Relaxed point defects in VLi3O4 (I-42m)

Each is one defect in a periodic cell, named by the atoms that it adds and removes. Nearby atoms may have rearranged, and its site needn't be the most stable one. Unless it was free, the lattice is the bulk crystal's, which may come from another functional.

One O vacancy (Li36O47V12), relaxed in PBEsol:
95
Lattice="-6.626 -6.626 -4.3031 6.626 -6.626 -4.3031 17.6693 -17.6693 0" pbc="T T T"
Li 15.496 -28.677 -8.567
V 13.292 -26.464 -8.571
Li 11.088 -24.259 -8.572
V 8.88 -22.061 -8.557
Li 6.654 -19.857 -8.572
V 4.448 -17.633 -8.556
Li 2.246 -15.425 -8.562
O 16.719 -27.447 -7.583
O 14.285 -25.473 -7.586
O 12.304 -23.041 -7.584
O 9.87 -21.059 -7.581
O 7.876 -18.634 -7.596
O 5.448 -16.643 -7.576
O 3.477 -14.203 -7.578
Li 15.49 -26.46 -6.418
Li 19.912 -26.471 -6.429
Li 13.294 -24.256 -6.411
Li 17.711 -24.256 -6.417
Li 11.09 -22.051 -6.409
Li 8.874 -19.845 -6.42
Li 6.668 -17.635 -6.419
Li 4.466 -15.429 -6.413
Li 8.875 -15.432 -6.429
Li 2.271 -13.316 -6.397
Li 6.674 -13.222 -6.418
Li -0.063 -10.983 -6.399
Li 4.456 -11.012 -6.43
O 12.137 -25.261 -5.253
O 16.497 -25.254 -5.257
O 20.895 -25.254 -5.26
O 18.921 -23.268 -5.255
O 10.082 -23.206 -5.252
O 7.654 -20.828 -5.258
O 12.077 -20.822 -5.252
O 16.491 -20.832 -5.261
O 14.507 -18.851 -5.26
O 5.675 -18.849 -5.259
O 10.09 -18.843 -5.263
O 3.242 -16.417 -5.254
O 7.659 -16.414 -5.258
O 12.067 -16.424 -5.254
O 5.678 -14.433 -5.254
O 3.209 -12.022 -5.299
O 7.659 -12.005 -5.254
O -3.158 -10.018 -5.251
O 1.232 -10.049 -5.299
O 5.675 -10.028 -5.265
O 14.52 -23.265 -5.249
O 1.256 -14.448 -5.24
O 10.083 -14.443 -5.249
O -1.19 -12.003 -5.239
Li 13.366 -21.975 -4.398
Li 17.716 -22.045 -4.267
V 11.081 -19.826 -4.269
V 15.503 -19.839 -4.274
Li 8.872 -17.631 -4.267
Li 13.293 -17.63 -4.265
V 6.668 -15.425 -4.267
V 11.079 -15.431 -4.266
Li 4.454 -13.219 -4.275
Li 8.872 -13.22 -4.261
V 2.23 -11.027 -4.298
V 6.663 -11.014 -4.271
Li 0.04 -8.806 -4.272
Li 4.456 -8.801 -4.276
V -2.153 -6.59 -4.265
V 2.24 -6.594 -4.268
O 14.506 -20.837 -3.291
O 18.929 -20.829 -3.279
O 16.492 -18.851 -3.287
O 12.073 -18.841 -3.279
O 10.09 -16.423 -3.276
O 14.514 -16.424 -3.268
O 7.654 -14.437 -3.268
O 12.07 -14.441 -3.276
O 5.662 -12.001 -3.287
O 10.084 -11.997 -3.265
O 3.221 -10.033 -3.316
O 7.65 -10.025 -3.277
O 1.252 -7.593 -3.283
O -1.164 -5.599 -3.278
O 3.229 -5.605 -3.276
O 5.65 -7.605 -3.212
Li 17.715 -19.837 -2.11
Li 15.506 -17.636 -2.102
Li 8.889 -15.427 -2.125
Li 13.292 -15.428 -2.111
Li 6.66 -13.2 -2.128
Li 11.086 -13.217 -2.115
Li 4.449 -11.002 -2.13
Li 8.869 -11.004 -2.112
Li 6.666 -8.805 -2.11
Li 4.448 -6.591 -2.109
Li 2.246 -4.381 -2.114
V 17.565 -17.777 -0.088
